Relaxed point defects in SrGeO3 (P-1)

Each is one defect in a periodic cell, named by the atoms that it adds and removes. Nearby atoms may have rearranged, and its site needn't be the most stable one. Unless it was free, the lattice is the bulk crystal's, which may come from another functional.

One O vacancy (Ge24O71Sr24, charge +2), loosely relaxed in r2SCAN:
119
Lattice="-6.5806 9.7283 0.0039 -2.0756 -6.5756 10.7198 8.6726 3.1666 10.7234" pbc="T T T"
O -1.633 2.701 1.388
O -4.806 9.211 1.578
Ge -6.13 8.379 2.364
Ge -3.266 5.621 2.666
Ge -1.759 2.923 3.123
O -1.89 4.693 3.442
Sr -3.41 9.375 3.714
O -3.235 2.18 3.872
O -0.416 2.166 3.935
O -3.513 6.863 3.854
O 0.624 -1.11 4.083
Sr -1.239 0.077 5.192
Sr -1.271 6.407 5.299
O -1.561 8.95 5.269
O -5.006 3.958 5.361
Sr -5.514 6.472 5.463
Sr 1.216 2.888 5.639
O 0.886 7.437 6.247
O -1.234 -2.125 6.428
O -0.622 4.259 6.56
O 3.188 0.959 6.741
O 0.393 0.932 6.846
Ge -1.813 9.777 6.792
Ge -3.893 0.034 6.928
O -3.095 5.959 6.882
Sr -3.35 3.471 7.09
O -0.514 10.877 7.142
O -4.651 8.174 7.218
O -2.559 1.097 7.292
Ge 1.779 0.185 7.595
O 2.418 5.9 7.882
O -6.293 5.913 7.961
Ge 1.066 7.135 7.953
Ge -3.289 7.257 8.007
Ge -1.024 -2.534 8.095
O -2.014 8.563 8.103
O -4.105 -1.177 8.237
Ge -0.484 4.454 8.296
O -0.299 6.183 8.738
O -2.386 -3.517 8.841
O 1.029 3.628 8.87
O 3.864 3.556 9.008
Sr 1.137 10.953 9.022
Sr -0.822 1.191 9.063
O -4.819 3.565 9.084
O -7.666 3.695 9.117
O 1.22 8.414 9.113
O -1.773 3.638 9.16
Ge 2.505 4.643 9.17
O -0.829 -1.316 9.322
O 1.668 0.374 9.326
Ge -6.156 4.684 9.262
O -3.438 6.879 9.689
O 5.138 6.874 9.719
Sr -3.33 -1.913 10.573
Sr -5.504 1.639 10.607
Sr 3.376 1.574 10.56
Sr -1.084 7.993 10.557
O 5.992 0.798 10.673
O 2.62 5.462 10.71
Sr 1.255 -1.738 10.808
Sr -3.309 4.747 10.816
O -5.944 5.491 10.803
Sr 3.105 8.004 10.795
Sr 5.282 4.703 10.873
O -2.1 0.555 11.275
O 3.546 -0.596 11.71
O -5.034 -0.49 11.74
O -1.648 5.9 12.131
Ge 6.161 1.624 12.203
O 1.833 2.69 12.2
O 0.837 7.632 12.175
O -1.309 -2.142 12.299
Sr -1.2 -4.673 12.383
O 7.656 2.624 12.404
O -3.88 2.721 12.365
O 4.818 2.724 12.375
Sr 0.886 5.127 12.401
Ge -1.262 -0.479 12.587
O 0.4 0.172 12.557
Ge -2.44 1.824 12.558
O 2.404 9.814 12.645
O -0.957 2.797 12.685
Ge 0.599 1.892 13.112
O 2.029 -2.223 13.241
O 4.144 7.485 13.208
Ge 3.355 -0.96 13.393
Ge 1.019 8.854 13.391
O 6.307 0.418 13.531
O -2.134 0.531 13.834
Ge -1.786 6.068 13.868
O 4.66 -1.907 14.242
O 2.584 5.219 14.226
O 0.46 -4.52 14.253
Sr 3.371 2.834 14.344
O 3.112 0.328 14.525
Ge 1.769 -3.408 14.557
O -3.275 5.367 14.648
Ge 3.899 6.312 14.557
O -0.442 5.3 14.66
O 0.801 2.067 14.826
O 1.219 8.446 15.059
Sr -1.131 3.21 15.914
O 1.426 -2.53 16.045
Sr 5.505 -0.17 16.003
O 4.988 2.402 16.113
Sr 1.281 0.003 16.207
Sr 1.191 6.229 16.251
O -0.63 7.434 17.411
O 0.441 4.175 17.536
O 3.496 -0.511 17.564
O 3.274 4.21 17.715
Sr 3.3 -3.008 17.752
O 1.95 1.69 17.973
Ge 1.771 3.433 18.372
Ge 3.268 0.717 18.768
Ge 6.1 -2.086 19.135
O 4.755 -2.876 19.915
O 1.553 3.564 20.103

One O vacancy (Ge24O71Sr24, charge +1, atomic moments summing to 0.7 μB), loosely relaxed in r2SCAN:
119
Lattice="-6.5806 9.7283 0.0039 -2.0756 -6.5756 10.7198 8.6726 3.1666 10.7234" pbc="T T T"
O -1.612 2.712 1.392
O -4.808 9.195 1.539
Ge -6.122 8.383 2.361
Ge -3.272 5.63 2.628
Ge -1.742 2.947 3.123
O -1.865 4.731 3.39
Sr -3.316 9.358 3.599
O -3.525 6.861 3.824
O -3.211 2.219 3.897
O -0.406 2.193 3.947
O 0.644 -1.085 4.074
Sr -1.226 0.096 5.211
Sr -1.269 6.445 5.289
O -1.671 8.975 5.348
O -5.009 3.964 5.362
Sr -5.497 6.49 5.448
Sr 1.225 2.902 5.651
O 0.873 7.453 6.275
O -1.233 -2.147 6.368
O -0.624 4.28 6.562
Ge -3.908 0.044 6.925
O 0.351 0.976 6.9
O 3.159 1.044 6.896
O -3.119 6.012 6.885
Ge -1.87 9.819 6.86
Sr -3.307 3.502 7.058
O -4.68 8.225 7.238
O -0.535 10.892 7.156
O -2.585 1.109 7.318
Ge 1.726 0.225 7.663
O -6.287 5.911 7.923
O 2.415 5.898 7.878
Ge -1.026 -2.546 8.039
Ge 1.065 7.135 7.973
Ge -3.329 7.292 8.033
O -4.11 -1.167 8.236
O -2.051 8.598 8.169
Ge -0.471 4.449 8.3
O -2.381 -3.522 8.806
O -0.296 6.177 8.755
O 1.046 3.635 8.871
O -4.799 3.561 9.024
O 3.882 3.576 9.029
O -7.643 3.677 9.045
Sr 1.131 10.943 9.002
O -1.766 3.635 9.149
O 1.223 8.411 9.134
O -0.844 -1.306 9.232
Sr -0.882 1.168 9.187
Ge -6.138 4.674 9.217
Ge 2.517 4.655 9.178
O 1.597 0.393 9.394
O -3.495 6.894 9.706
O 5.139 6.868 9.717
Sr -3.219 -1.852 10.606
Sr -5.492 1.64 10.564
Sr 3.374 1.565 10.556
Sr -1.097 7.987 10.573
O 6.006 0.798 10.674
O 2.619 5.478 10.715
Sr -3.303 4.744 10.8
O -5.938 5.439 10.775
Sr 3.126 8.012 10.797
Sr 1.135 -1.725 10.855
Sr 5.31 4.714 10.879
O -2.083 0.354 11.472
O 3.565 -0.581 11.732
O -5.102 -0.505 11.688
O -1.148 -2.182 12.104
O -1.639 5.904 12.11
Ge 6.163 1.619 12.208
O -3.829 2.702 12.237
O 1.872 2.663 12.197
O 0.843 7.616 12.176
Sr -1.179 -4.649 12.386
O 7.652 2.624 12.423
O 4.825 2.725 12.377
Sr 0.881 5.083 12.392
Ge -2.393 1.777 12.522
O -0.899 2.786 12.459
O 0.407 0.14 12.63
O 2.397 9.815 12.65
Ge -1.218 -0.671 13.024
Ge 0.582 1.87 13.06
O 2.048 -2.253 13.238
O 4.148 7.478 13.205
Ge 3.351 -0.972 13.403
Ge 1.02 8.841 13.39
O 6.301 0.399 13.524
Ge -1.784 6.05 13.847
O -2.147 0.861 14.03
O 4.657 -1.933 14.246
O 2.599 5.213 14.221
O 0.473 -4.548 14.273
Sr 3.339 2.811 14.338
Ge 1.781 -3.43 14.556
O 3.136 0.3 14.561
O -3.273 5.322 14.606
O -0.449 5.268 14.64
Ge 3.902 6.316 14.561
O 0.793 2.116 14.78
O 1.227 8.431 15.056
Sr -1.203 3.151 15.858
O 1.459 -2.546 16.046
Sr 5.486 -0.176 15.985
O 4.994 2.418 16.108
Sr 1.242 0.013 16.165
Sr 1.179 6.199 16.233
O -0.644 7.418 17.39
O 0.404 4.133 17.499
O 3.503 -0.511 17.566
O 3.241 4.197 17.68
Sr 3.299 -2.996 17.763
O 1.947 1.67 17.961
Ge 1.743 3.413 18.34
Ge 3.276 0.715 18.772
Ge 6.11 -2.092 19.11
O 4.777 -2.877 19.916
O 1.539 3.567 20.071

One Sr vacancy (Ge24O72Sr23, charge -2), relaxed in r2SCAN:
119
Lattice="-6.5806 9.7283 0.0039 -2.0756 -6.5756 10.7198 8.6726 3.1666 10.7234" pbc="T T T"
O -3.001 5.919 1.059
O -1.615 2.772 1.387
O -4.881 9.346 1.624
Ge -6.136 8.413 2.341
Ge -3.251 5.599 2.719
Ge -1.778 2.899 3.121
Sr -3.274 9.301 3.511
O -1.967 4.616 3.604
O -3.274 2.12 3.802
O -0.437 2.13 3.924
O -3.494 6.843 3.904
O 0.559 -1.243 4.082
Sr -1.192 0.057 5.162
Sr -1.103 6.407 5.284
O -1.6 8.966 5.338
O -5.008 3.91 5.39
Sr 1.199 3.06 5.524
Sr -5.472 6.469 5.467
O -1.29 -2.134 6.367
O 0.854 7.614 6.4
O -0.601 4.273 6.684
Ge -3.882 0.038 6.831
O 0.459 0.993 6.777
O -3.022 6.026 6.878
Ge -1.784 9.773 6.873
O 3.277 1.037 6.954
Sr -3.24 3.526 7.04
O -2.54 1.111 7.141
O -4.617 8.226 7.225
O -0.451 10.852 7.194
Ge 1.787 0.241 7.614
O -6.362 5.894 7.867
O 2.385 5.944 7.932
Ge -1.057 -2.549 8.03
Ge -3.287 7.273 8.047
O -4.042 -1.206 8.112
Ge 1.068 7.219 8.073
O -1.994 8.567 8.192
Ge -0.458 4.498 8.411
O -2.411 -3.504 8.827
O -0.286 6.232 8.838
O -7.668 3.656 8.936
O -4.729 3.737 8.852
Sr -0.889 1.22 9.016
O 3.881 3.615 9.052
O 1.045 3.721 9.07
Sr 1.263 10.969 9.083
O -0.808 -1.3 9.201
O -1.763 3.666 9.208
Ge -6.16 4.633 9.163
Ge 2.546 4.725 9.247
O 1.604 0.411 9.345
O 1.232 8.444 9.281
O -3.507 6.889 9.719
Sr 3.349 1.591 10.545
Sr -3.202 -1.621 10.587
Sr -1.116 7.998 10.618
O 5.977 0.839 10.662
O -6.039 5.49 10.691
Sr 1.081 -1.709 10.83
O -2.317 0.704 10.818
Sr -3.444 4.6 10.806
O 2.719 5.527 10.788
Sr 3.328 8.187 10.833
Sr 5.339 4.76 10.888
O 3.501 -0.563 11.73
O -1.671 5.854 12.062
O -1.246 -2.096 12.223
Ge 6.119 1.633 12.217
O 1.838 2.605 12.232
O 0.783 7.589 12.232
Ge -2.464 1.645 12.257
Sr -1.18 -4.622 12.365
O 4.767 2.731 12.376
Sr 0.889 5.078 12.363
O 7.581 2.649 12.478
O -0.951 2.651 12.526
O -3.71 2.811 12.494
O 2.308 9.857 12.564
O 0.371 0.067 12.704
Ge 0.534 1.814 13.085
O 2.027 -2.282 13.258
O 4.069 7.517 13.299
Ge 3.308 -0.979 13.4
Ge -1.049 -0.856 13.417
Ge 1.006 8.86 13.385
O 6.235 0.377 13.504
O -2.322 0.443 13.619
Ge -1.776 6.043 13.795
O 4.654 -1.934 14.182
O 2.55 5.193 14.243
O 0.502 -4.556 14.266
Sr 3.283 2.793 14.37
Ge 1.823 -3.468 14.593
O 3.088 0.272 14.578
O -3.218 5.31 14.62
O -0.414 5.315 14.603
Ge 3.875 6.279 14.574
O 0.736 2.061 14.81
O -0.829 -1.298 15.081
O 1.23 8.468 15.058
Sr -1.169 3.248 15.874
Sr 5.456 -0.174 15.967
O 5.021 2.391 16.017
O 1.593 -2.641 16.118
Sr 1.134 -0.074 16.184
Sr 1.191 6.238 16.27
O -0.694 7.434 17.374
O 0.457 4.173 17.491
O 3.261 4.161 17.52
O 3.498 -0.556 17.562
Sr 3.319 -3.046 17.81
O 1.983 1.69 17.896
Ge 1.806 3.444 18.345
Ge 3.291 0.725 18.716
Ge 6.091 -2.064 19.095
O 4.787 -2.865 19.938
O 1.571 3.554 20.048
O 3.082 0.312 20.385

One Sr vacancy (Ge24O72Sr23, charge -1, atomic moments summing to 0.8 μB), loosely relaxed in r2SCAN:
119
Lattice="-6.5806 9.7283 0.0039 -2.0756 -6.5756 10.7198 8.6726 3.1666 10.7234" pbc="T T T"
O -3.004 5.902 1.047
O -1.602 2.779 1.382
O -4.861 9.319 1.617
Ge -6.141 8.394 2.32
Ge -3.249 5.584 2.731
Ge -1.772 2.894 3.116
Sr -3.266 9.319 3.538
O -1.964 4.614 3.601
O -3.268 2.105 3.781
O -0.434 2.13 3.924
O -3.503 6.857 3.872
O 0.563 -1.213 4.058
Sr -1.199 0.07 5.174
Sr -1.086 6.411 5.291
O -1.595 8.963 5.341
O -4.991 3.913 5.376
Sr 1.2 3.066 5.529
Sr -5.472 6.473 5.461
O -1.275 -2.134 6.355
O 0.873 7.625 6.4
O -0.581 4.301 6.705
O 0.453 1.001 6.783
Ge -3.879 0.046 6.853
O 3.274 1.037 6.949
O -3.031 6.036 6.86
Ge -1.79 9.772 6.874
Sr -3.229 3.543 7.049
O -2.542 1.122 7.154
O -4.621 8.231 7.214
O -0.458 10.854 7.191
Ge 1.783 0.244 7.612
O -6.347 5.898 7.864
O 2.404 5.936 7.935
Ge -1.043 -2.546 8.02
Ge -3.295 7.276 8.037
O -4.055 -1.191 8.139
Ge 1.1 7.215 8.063
O -1.991 8.561 8.19
Ge -0.448 4.52 8.433
O -2.402 -3.502 8.809
O -7.665 3.649 8.912
O -4.734 3.722 8.857
O -0.252 6.26 8.859
Sr -0.884 1.234 9.027
O 3.886 3.613 9.063
O 1.044 3.733 9.104
Sr 1.198 11.011 9.073
O -0.818 -1.297 9.198
O -1.761 3.693 9.22
Ge -6.16 4.631 9.155
O 1.599 0.408 9.344
Ge 2.553 4.721 9.259
O 1.322 8.465 9.255
O -3.509 6.885 9.71
Sr 3.33 1.593 10.548
Sr -3.151 -1.642 10.577
Sr -1.155 7.986 10.625
O 5.962 0.814 10.652
O -6.046 5.481 10.688
Sr 1.084 -1.709 10.83
O -2.351 0.716 10.814
Sr -3.454 4.6 10.817
O 2.723 5.53 10.798
Sr 5.351 4.749 10.894
Sr 3.275 8.096 10.879
O 3.49 -0.562 11.733
O -1.672 5.856 12.063
O -1.235 -2.102 12.225
Ge 6.118 1.619 12.198
O 1.823 2.608 12.235
O 0.797 7.594 12.205
Ge -2.477 1.644 12.27
Sr -1.17 -4.616 12.372
O 7.601 2.624 12.407
O 4.776 2.724 12.368
Sr 0.876 5.065 12.36
O -3.733 2.802 12.497
O -0.971 2.646 12.557
O 2.33 9.835 12.57
O 0.356 0.073 12.702
Ge 0.527 1.815 13.099
O 2.022 -2.279 13.261
O 4.09 7.501 13.283
Ge 3.304 -0.98 13.404
Ge -1.051 -0.86 13.42
Ge 1.004 8.853 13.379
O 6.25 0.382 13.5
O -2.352 0.416 13.606
Ge -1.779 6.045 13.796
O 4.659 -1.929 14.175
O 2.552 5.191 14.241
O 0.5 -4.555 14.266
Sr 3.292 2.788 14.353
Ge 1.822 -3.468 14.593
O 3.093 0.273 14.582
O -3.22 5.308 14.617
O -0.413 5.319 14.602
Ge 3.885 6.265 14.569
O 0.741 2.063 14.821
O 1.236 8.463 15.049
O -0.834 -1.29 15.086
Sr -1.183 3.255 15.858
Sr 5.452 -0.17 15.966
O 5.002 2.399 16.039
O 1.592 -2.639 16.116
Sr 1.14 -0.079 16.177
Sr 1.189 6.25 16.259
O -0.699 7.435 17.361
O 0.441 4.183 17.508
O 3.497 -0.545 17.577
O 3.262 4.178 17.572
Sr 3.31 -3.043 17.807
O 1.968 1.683 17.934
Ge 1.795 3.437 18.31
Ge 3.297 0.724 18.741
Ge 6.094 -2.06 19.079
O 4.789 -2.854 19.929
O 1.524 3.515 20.047
O 3.085 0.323 20.414

One Ge vacancy (Ge23O72Sr24, charge -4), loosely relaxed in r2SCAN:
119
Lattice="-6.5806 9.7283 0.0039 -2.0756 -6.5756 10.7198 8.6726 3.1666 10.7234" pbc="T T T"
O -1.575 2.717 1.37
Ge -5.894 8.185 1.945
O -4.274 4.127 2.466
Ge -3.155 5.549 2.725
Ge -1.696 2.9 3.108
O -1.768 4.645 3.51
Sr -3.309 9.318 3.616
O -5.819 8.661 3.756
O -3.117 2.098 3.906
O -0.339 2.138 3.892
O -3.374 6.808 3.896
Sr -1.156 -0.002 5.004
O -4.903 4.114 5.223
Sr -5.554 6.532 5.178
Sr -1.002 6.421 5.318
O -1.534 8.948 5.35
Sr 1.242 3.043 5.561
O -1.12 -2.144 6.28
O 0.939 7.564 6.4
Ge -4.054 0.226 6.649
O 0.373 0.937 6.75
O 3.129 0.946 6.689
O -0.625 4.208 6.659
Ge -1.85 9.812 6.83
O -2.94 6.008 6.884
Sr -3.33 3.505 7.025
O -2.614 1.092 7.212
O -4.699 8.153 7.174
O -0.635 10.965 7.255
Ge 1.728 0.182 7.543
O 2.284 5.567 7.754
O -6.285 5.861 7.894
Ge -0.93 -2.509 7.958
Ge -3.314 7.273 7.993
Ge 1.507 7.263 8.026
O -2.128 8.65 8.185
Ge -0.487 4.576 8.37
O -2.378 -3.341 8.725
O -0.112 6.256 8.786
Sr -0.899 1.301 8.952
O -4.891 3.54 9.029
O -0.7 -1.254 9.131
O 3.823 3.49 9.116
O 0.894 3.59 9.109
Sr 1.368 10.94 9.072
O -1.856 3.793 9.157
Ge 2.429 4.547 9.207
O 1.678 0.415 9.276
O -7.756 3.867 9.289
Ge -6.166 4.713 9.272
O 1.26 8.388 9.351
O -3.529 6.86 9.664
Sr -3.208 -1.718 10.529
Sr -5.463 1.506 10.519
Sr -1 7.979 10.5
O -2.56 0.746 10.636
Sr 3.437 1.506 10.58
O 5.949 0.792 10.661
O 2.618 5.505 10.663
Sr 1.143 -1.673 10.818
O -5.904 5.556 10.782
Sr -3.355 4.714 10.871
Sr 5.199 4.861 10.961
O 2.958 10.557 10.965
Sr 3.096 8.1 11.051
O 3.535 -0.656 11.714
O -4.997 -0.526 11.8
O -1.23 -2.123 12.147
O -1.595 5.878 12.067
Ge -2.465 1.583 12.164
Ge 6.223 1.612 12.186
O 1.862 2.59 12.217
O -6.655 2.782 12.238
O 7.757 2.513 12.335
O -0.948 2.577 12.32
O -3.822 2.663 12.301
Sr 0.895 5.061 12.343
O 0.791 7.602 12.277
Sr -1.157 -4.751 12.386
O 4.885 2.733 12.415
O 0.359 0.064 12.627
Ge 0.531 1.808 13.039
O 2.008 -2.258 13.262
O 2.553 9.54 13.263
Ge 3.336 -1.004 13.399
Ge -1.02 -0.91 13.366
O -2.298 0.395 13.509
O 6.286 0.386 13.523
Ge 0.956 8.77 13.565
Ge -1.724 6.02 13.812
O 2.663 5.231 14.017
O 4.632 -1.971 14.24
O 0.509 -4.536 14.27
Sr 3.324 2.838 14.42
O 3.097 0.279 14.538
O -3.231 5.242 14.452
Ge 1.856 -3.478 14.574
O -0.375 5.258 14.593
Ge 3.984 6.196 14.602
O 0.702 2.061 14.756
O -0.775 -1.326 15.029
O 0.966 8.319 15.235
O 1.697 -2.662 16.111
Sr 5.42 -0.174 16.066
O 5.087 2.292 16.059
Sr 1.15 -0.075 16.168
Sr -0.987 3.313 16.187
Sr 1.286 6.058 16.427
O 3.503 4.553 16.669
O 5.874 -2.218 17.491
O 3.392 -0.307 17.628
O 0.246 4.478 17.695
Sr 3.345 -2.916 17.917
O 1.261 1.372 18.387
Ge 2.928 0.916 18.812
O 3.997 2.417 18.796
Ge 6.053 -1.952 19.2
O 4.703 -2.65 20.049
O 3.114 0.46 20.499

One Ge vacancy (Ge23O72Sr24, charge -3, atomic moments summing to 0.8 μB), loosely relaxed in r2SCAN:
119
Lattice="-6.5806 9.7283 0.0039 -2.0756 -6.5756 10.7198 8.6726 3.1666 10.7234" pbc="T T T"
O -1.57 2.712 1.368
Ge -5.902 8.189 1.95
O -4.261 4.169 2.44
Ge -3.119 5.575 2.707
Ge -1.693 2.899 3.104
O -1.763 4.645 3.511
Sr -3.319 9.316 3.605
O -5.827 8.671 3.753
O -3.134 2.114 3.894
O -0.349 2.135 3.901
O -3.36 6.815 3.891
Sr -1.162 -0.004 5.016
O -4.926 4.08 5.223
Sr -5.538 6.552 5.172
Sr -1.004 6.408 5.328
O -1.527 8.975 5.353
Sr 1.235 3.056 5.552
O -1.114 -2.153 6.267
O 0.942 7.596 6.396
Ge -4.096 0.206 6.664
O 0.406 0.948 6.741
O -0.622 4.223 6.67
O 3.194 1.001 6.778
O -2.94 6.027 6.878
Ge -1.809 9.824 6.855
Sr -3.303 3.542 7.029
O -2.668 1.12 7.188
O -4.66 8.189 7.156
O -0.528 10.942 7.23
Ge 1.758 0.21 7.557
O 2.323 5.619 7.78
Ge -0.931 -2.53 7.942
O -6.266 5.861 7.87
Ge -3.301 7.291 7.993
Ge 1.511 7.293 8.024
O -2.089 8.651 8.193
Ge -0.473 4.592 8.383
O -2.385 -3.401 8.662
O -0.097 6.275 8.788
Sr -0.917 1.292 8.922
O -4.864 3.54 9.017
O -0.747 -1.28 9.129
O 3.829 3.502 9.129
O 0.915 3.611 9.107
O -7.717 3.79 9.179
O -1.84 3.803 9.165
Ge 2.443 4.571 9.219
Ge -6.154 4.697 9.239
Sr 1.286 10.955 9.228
O 1.654 0.411 9.291
O 1.266 8.425 9.345
O -3.531 6.874 9.66
Sr -3.195 -1.725 10.494
Sr -5.446 1.525 10.525
Sr -1.01 7.973 10.517
O -2.536 0.748 10.64
Sr 3.408 1.515 10.601
O 5.931 0.79 10.693
O 2.626 5.51 10.687
Sr 1.123 -1.679 10.816
O -5.94 5.544 10.752
Sr -3.36 4.721 10.864
Sr 5.219 4.845 10.953
O 2.957 10.556 10.96
Sr 3.095 8.092 11.059
O 3.532 -0.651 11.719
O -4.959 -0.509 11.784
O -1.598 5.873 12.088
O -1.238 -2.122 12.155
Ge -2.466 1.589 12.165
Ge 6.198 1.615 12.221
O 1.852 2.603 12.231
O -6.666 2.781 12.23
O 7.746 2.502 12.311
O -3.825 2.669 12.301
Sr 0.887 5.062 12.332
O 0.785 7.607 12.285
Sr -1.145 -4.745 12.407
O -0.962 2.596 12.368
O 4.869 2.741 12.434
O 0.35 0.065 12.632
Ge 0.527 1.806 13.041
O 2.025 -2.275 13.261
O 2.548 9.548 13.262
Ge 3.335 -1.001 13.403
Ge -1.034 -0.905 13.372
O -2.305 0.409 13.522
O 6.279 0.388 13.55
Ge 0.954 8.78 13.568
Ge -1.721 6.032 13.83
O 2.649 5.266 14.026
O 4.643 -1.958 14.244
O 0.522 -4.544 14.282
Sr 3.313 2.85 14.441
O 3.091 0.279 14.546
O -3.211 5.249 14.504
Ge 3.993 6.238 14.546
Ge 1.862 -3.48 14.585
O -0.376 5.257 14.62
O 0.686 2.061 14.763
O -0.787 -1.313 15.037
O 0.975 8.318 15.237
Sr -1.121 3.227 15.995
O 1.684 -2.652 16.113
Sr 5.416 -0.183 16.082
O 5.081 2.288 16.07
Sr 1.154 -0.083 16.162
Sr 1.349 6.116 16.303
O 3.326 4.415 16.727
O -0.707 7.355 17.465
O 3.385 -0.329 17.643
O 0.258 4.387 17.687
Sr 3.309 -2.935 17.918
O 1.275 1.434 18.372
Ge 2.925 0.908 18.817
O 4.032 2.378 18.828
Ge 6.068 -2.012 19.159
O 4.733 -2.706 20.038
O 3.086 0.442 20.502

One interstitial O atom (Ge24O73Sr24, charge -2), loosely relaxed in r2SCAN:
121
Lattice="-6.5806 9.7283 0.0039 -2.0756 -6.5756 10.7198 8.6726 3.1666 10.7234" pbc="T T T"
O -3.092 6.049 1.041
O -1.595 2.728 1.354
O -4.816 9.18 1.527
Ge -6.183 8.34 2.316
O -1.175 -0.37 2.399
Ge -3.282 5.587 2.703
O -5.997 6.478 2.681
Ge -1.748 2.899 3.089
O -1.901 4.645 3.458
Sr -3.354 9.296 3.619
O -3.198 2.1 3.855
O -0.382 2.238 3.931
O -3.387 6.803 3.931
O 0.841 -1.002 4.057
Sr -1.157 0.064 4.99
Sr -1.124 6.386 5.243
O -4.994 3.934 5.322
Sr -5.527 6.537 5.302
O -1.603 8.947 5.339
Sr 1.212 3.067 5.558
O -1.237 -2.138 6.326
O 0.841 7.593 6.372
O -0.64 4.271 6.679
Ge -3.875 0.035 6.818
O 0.415 1.007 6.789
O 3.238 1.027 6.903
O -3.021 6.008 6.883
Ge -1.818 9.773 6.863
Sr -3.296 3.545 7.067
O -2.573 1.142 7.151
O -4.636 8.224 7.182
O -0.491 10.864 7.151
Ge 1.753 0.237 7.59
O -6.283 5.925 7.898
O 2.348 5.89 7.885
Ge -1.022 -2.531 7.995
Ge 1.059 7.189 8.039
Ge -3.313 7.281 8.016
O -4.091 -1.157 8.152
O -2.023 8.571 8.187
Ge -0.501 4.513 8.402
O -2.381 -3.493 8.775
O -0.301 6.243 8.837
Sr -0.905 1.222 9.008
O -4.802 3.605 9.039
O 3.846 3.609 9.044
O -7.64 3.697 8.994
O 0.988 3.71 9.061
Sr 1.181 10.945 9.098
O -0.839 -1.293 9.194
O -1.822 3.704 9.208
Ge -6.152 4.703 9.213
Ge 2.499 4.698 9.227
O 1.277 8.425 9.227
O 1.594 0.399 9.326
O -3.564 6.866 9.678
O 5.77 0.851 10.534
Sr 3.416 1.55 10.539
Sr -3.209 -1.727 10.598
Sr -5.39 1.627 10.595
Sr -1.045 8.098 10.642
O -2.669 0.793 10.652
O 2.668 5.54 10.748
Sr 1.091 -1.699 10.819
O -6.01 5.485 10.77
Sr -3.342 4.75 10.877
Sr 5.281 4.757 10.917
Sr 3.147 8.178 10.91
O 1.577 10.856 11.504
O 3.443 -0.643 11.702
Ge 6.4 1.611 12.074
O -1.576 5.915 12.083
O -1.257 -2.129 12.19
Ge -2.497 1.622 12.181
O 1.83 2.617 12.219
O 0.95 7.623 12.23
O -0.979 2.603 12.334
O 4.939 2.681 12.262
Sr -1.195 -4.733 12.439
O -3.834 2.729 12.363
Sr 0.925 5.102 12.386
O 0.314 0.073 12.594
Ge 0.507 1.81 13.022
O 4.232 7.346 13.185
O 1.979 -2.285 13.26
Ge 3.279 -0.998 13.385
Ge -1.046 -0.889 13.38
O 6.261 0.293 13.378
O -2.337 0.413 13.509
Ge 1.056 8.832 13.489
Ge -1.758 6.051 13.818
O 4.583 -1.952 14.235
Sr 3.461 2.739 14.189
O 2.616 5.13 14.231
O 0.493 -4.566 14.285
O 3.053 0.279 14.535
O -3.234 5.254 14.506
Ge 1.825 -3.489 14.582
O -0.417 5.285 14.621
Ge 3.933 6.226 14.555
O 0.61 2.019 14.749
O -0.819 -1.28 15.051
O 1.001 8.335 15.164
Sr -1.204 3.234 15.897
Sr 5.459 -0.205 15.954
O 5.002 2.358 16.029
O 1.637 -2.654 16.108
Sr 1.133 -0.072 16.154
Sr 1.2 6.198 16.275
O -0.7 7.364 17.42
O 0.43 4.145 17.508
O 3.515 -0.547 17.599
O 3.26 4.175 17.553
Sr 3.316 -3.037 17.849
O 1.951 1.656 17.898
Ge 1.792 3.402 18.293
Ge 3.276 0.729 18.75
Ge 6.092 -2.072 19.125
O 4.788 -2.83 19.999
O 1.687 3.552 20.022
O 3.053 0.362 20.427
